Relaxed structures from a DFT study of a free-standing (011) film of 8 cation layers cut from monoclinic (P21/c) HfO2; with 1 × (O replaced by 2 Cl) on each face per 37 Å² cell

They can include metastable forms, forms that only their symmetry keeps from distorting, and reference structures, such as a clean host or a free molecule. Many lattices were held, and may come from another functional. Learned potentials proposed many of the starting structures, and made any amorphous part.

A film (4 Cl, 16 Hf and 30 O atoms), relaxed in r2SCAN+rVV10:
50
Lattice="5.0868 0 0 0.8486 7.3276 0 0 0 31.3" pbc="T T F"
Cl 2.645 4.237 7.014
Cl 3.366 0.156 8.179
O 0.643 2.84 9.235
Hf 2.12 4.37 9.29
O 1.525 6.402 9.413
Hf 1.598 1.051 9.581
O 2.934 2.561 10.049
O 3.875 4.933 10.155
Hf 5.084 6.447 10.771
Hf 4.612 3.106 11.022
O 5.187 1.062 11.072
O 2.506 0.2 11.244
O 1.066 4.596 11.21
O 3.455 3.669 12.638
O 5.687 6.491 12.79
Hf 1.325 0.654 12.891
O 0.69 2.678 12.95
Hf 1.739 4.602 13.214
O 2.922 6.186 13.729
O 3.038 1.212 13.848
Hf 4.205 2.777 14.416
O 5.26 4.706 14.691
Hf 4.627 6.743 14.726
O 0.258 0.888 14.829
O 2.488 3.733 15.014
O 3.444 7.285 16.285
O 4.825 2.802 16.469
Hf 1.305 4.276 16.573
O 5.759 6.313 16.607
Hf 0.878 0.914 16.882
O 2.045 2.479 17.451
O 3.01 4.832 17.569
Hf 4.193 6.416 18.085
O 4.393 1.013 18.349
Hf 3.758 3.037 18.407
O 5.331 4.528 18.509
O 1.628 0.021 18.66
O 2.577 3.492 20.055
O 4.866 6.423 20.089
O 4.983 2.629 20.226
Hf 0.471 0.586 20.276
Hf 0.848 4.572 20.527
O 2.056 6.087 21.144
O 2.148 1.131 21.25
Hf 3.485 2.641 21.717
O 4.407 4.617 21.886
Hf 3.812 6.649 22.009
O 4.44 0.853 22.063
Cl 1.717 3.536 23.119
Cl 3.293 6.78 24.286
